Relaxed surfaces of SmPd3S4 (Pm-3n)

Miller indices refer to the conventional cell with roughly a = 6.7 Å. A slab's termination, or an adsorbate's site, needn't be the most stable one. Unless it was free, the lattice is the bulk crystal's, which may come from another functional.

A (211) slab with C added as an adsorbate (1 C, 18 Pd, 24 S and 6 Sm atoms), relaxed in RPBE with the first 30 atoms held:
49
Lattice="9.613 0 0 0 11.7735 0 0 0 23.7851" pbc="T T F"
S 2.383 5.02 6.619
S 7.23 10.907 6.619
Pd 8.549 0.873 7.5
Pd 1.064 6.76 7.5
S 0.074 2.947 7.768
S 4.87 2.995 7.84
S 9.539 8.833 7.768
S 4.743 8.881 7.84
Pd 2.437 3.029 7.943
Pd 7.176 8.916 7.943
Sm 5.065 0.024 8.082
Sm 4.548 5.911 8.082
Pd 8.612 4.906 8.507
Pd 1.001 10.793 8.507
S 2.442 0.89 9.075
S 7.171 6.777 9.075
S 7.232 1.07 9.411
S 2.381 6.957 9.411
Pd 5.973 2.973 10.029
Pd 3.64 8.86 10.029
Sm 0 1.962 10.643
Pd 2.349 4.906 10.643
S 4.758 4.906 10.643
S 9.581 4.906 10.643
Sm 0 7.849 10.643
S 0.032 10.792 10.643
S 4.855 10.792 10.643
Pd 7.264 10.792 10.643
Pd 3.64 0.951 11.256
Pd 5.973 6.838 11.256
S 2.382 2.848 11.877
S 7.219 8.762 11.855
S 7.196 2.992 12.228
S 2.491 8.928 12.232
Pd 8.626 4.894 12.783
Pd 1.084 10.821 12.76
Sm 4.557 3.872 13.188
Sm 5.032 9.729 13.157
Pd 7.218 0.748 13.356
Pd 2.457 6.777 13.357
S 0.079 6.914 13.434
S 4.767 0.861 13.462
S 4.897 6.805 13.453
S 9.602 0.956 13.565
Pd 1.089 3.058 13.805
Pd 8.479 9.235 13.833
C 7.446 10.83 14.38
S 2.42 4.792 14.673
S 7.036 10.327 15.89

A (211) slab with C added as an adsorbate (1 C, 18 Pd, 24 S and 6 Sm atoms), relaxed in RPBE with the first 30 atoms held:
49
Lattice="9.613 0 0 0 11.7735 0 0 0 23.7851" pbc="T T F"
S 2.383 5.02 6.619
S 7.23 10.907 6.619
Pd 8.549 0.873 7.5
Pd 1.064 6.76 7.5
S 0.074 2.947 7.768
S 4.87 2.995 7.84
S 9.539 8.833 7.768
S 4.743 8.881 7.84
Pd 2.437 3.029 7.943
Pd 7.176 8.916 7.943
Sm 5.065 0.024 8.082
Sm 4.548 5.911 8.082
Pd 8.612 4.906 8.507
Pd 1.001 10.793 8.507
S 2.442 0.89 9.075
S 7.171 6.777 9.075
S 7.232 1.07 9.411
S 2.381 6.957 9.411
Pd 5.973 2.973 10.029
Pd 3.64 8.86 10.029
Sm 0 1.962 10.643
Pd 2.349 4.906 10.643
S 4.758 4.906 10.643
S 9.581 4.906 10.643
Sm 0 7.849 10.643
S 0.032 10.792 10.643
S 4.855 10.792 10.643
Pd 7.264 10.792 10.643
Pd 3.64 0.951 11.256
Pd 5.973 6.838 11.256
S 2.312 2.819 11.943
S 7.264 8.762 11.964
S 7.18 2.937 12.225
S 2.531 8.8 12.154
Pd 8.698 4.778 12.782
Pd 1.126 10.618 12.834
Sm 4.548 3.837 13.197
Sm 5.035 9.699 13.232
S 0.201 6.722 13.31
Pd 2.553 6.66 13.306
S 4.467 0.913 13.489
S 4.98 6.752 13.46
Pd 6.781 1.086 13.763
Pd 8.257 10.151 13.802
C 9.491 11.626 13.945
Pd 1.048 3.132 14.031
S 9.127 1.417 14.412
S 2.512 4.81 14.756
S 6.519 10.952 15.183

A (211) slab with C added as an adsorbate (1 C, 18 Pd, 24 S and 6 Sm atoms), relaxed in RPBE with the first 30 atoms held:
49
Lattice="9.613 0 0 0 11.7735 0 0 0 23.7851" pbc="T T F"
S 2.383 5.02 6.619
S 7.23 10.907 6.619
Pd 8.549 0.873 7.5
Pd 1.064 6.76 7.5
S 0.074 2.947 7.768
S 4.87 2.995 7.84
S 9.539 8.833 7.768
S 4.743 8.881 7.84
Pd 2.437 3.029 7.943
Pd 7.176 8.916 7.943
Sm 5.065 0.024 8.082
Sm 4.548 5.911 8.082
Pd 8.612 4.906 8.507
Pd 1.001 10.793 8.507
S 2.442 0.89 9.075
S 7.171 6.777 9.075
S 7.232 1.07 9.411
S 2.381 6.957 9.411
Pd 5.973 2.973 10.029
Pd 3.64 8.86 10.029
Sm 0 1.962 10.643
Pd 2.349 4.906 10.643
S 4.758 4.906 10.643
S 9.581 4.906 10.643
Sm 0 7.849 10.643
S 0.032 10.792 10.643
S 4.855 10.792 10.643
Pd 7.264 10.792 10.643
Pd 3.64 0.951 11.256
Pd 5.973 6.838 11.256
S 2.355 2.832 11.947
S 7.216 8.738 11.925
S 7.282 2.897 12.243
S 2.461 8.901 12.207
Pd 8.725 4.756 12.804
Pd 0.818 10.74 12.926
Sm 4.939 9.749 13.11
Sm 4.618 3.837 13.181
Pd 7.173 0.725 13.346
Pd 2.562 6.772 13.384
S 4.712 0.852 13.45
S 0.19 6.699 13.547
S 4.969 6.832 13.462
Pd 8.667 8.732 13.824
C 9.027 0.099 13.953
Pd 1.54 2.926 14.155
S 0.867 0.768 14.636
S 2.673 4.872 14.796
S 7.924 10.753 14.787

A (211) slab (18 Pd, 24 S and 6 Sm atoms), relaxed in RPBE with the first 30 atoms held:
48
Lattice="9.613 0 0 0 11.7735 0 0 0 23.7851" pbc="T T F"
S 2.383 5.02 6.619
S 7.23 10.907 6.619
Pd 8.549 0.873 7.5
Pd 1.064 6.76 7.5
S 0.074 2.947 7.768
S 4.87 2.995 7.84
S 9.539 8.833 7.768
S 4.743 8.881 7.84
Pd 2.437 3.029 7.943
Pd 7.176 8.916 7.943
Sm 5.065 0.024 8.082
Sm 4.548 5.911 8.082
Pd 8.612 4.906 8.507
Pd 1.001 10.793 8.507
S 2.442 0.89 9.075
S 7.171 6.777 9.075
S 7.232 1.07 9.411
S 2.381 6.957 9.411
Pd 5.973 2.973 10.029
Pd 3.64 8.86 10.029
Sm 0 1.962 10.643
Pd 2.349 4.906 10.643
S 4.758 4.906 10.643
S 9.581 4.906 10.643
Sm 0 7.849 10.643
S 0.032 10.792 10.643
S 4.855 10.792 10.643
Pd 7.264 10.792 10.643
Pd 3.64 0.951 11.256
Pd 5.973 6.838 11.256
S 2.379 2.852 11.873
S 7.234 8.738 11.873
S 7.172 3.031 12.213
S 2.442 8.919 12.214
Pd 8.62 4.897 12.782
Pd 0.995 10.785 12.781
Sm 4.548 3.897 13.202
Sm 5.067 9.784 13.203
Pd 7.176 0.892 13.345
Pd 2.438 6.779 13.345
S 4.742 0.929 13.446
S 4.872 6.815 13.446
S 9.538 0.972 13.521
S 0.076 6.859 13.519
Pd 1.067 3.043 13.79
Pd 8.549 8.93 13.788
S 2.385 4.787 14.668
S 7.232 10.673 14.667
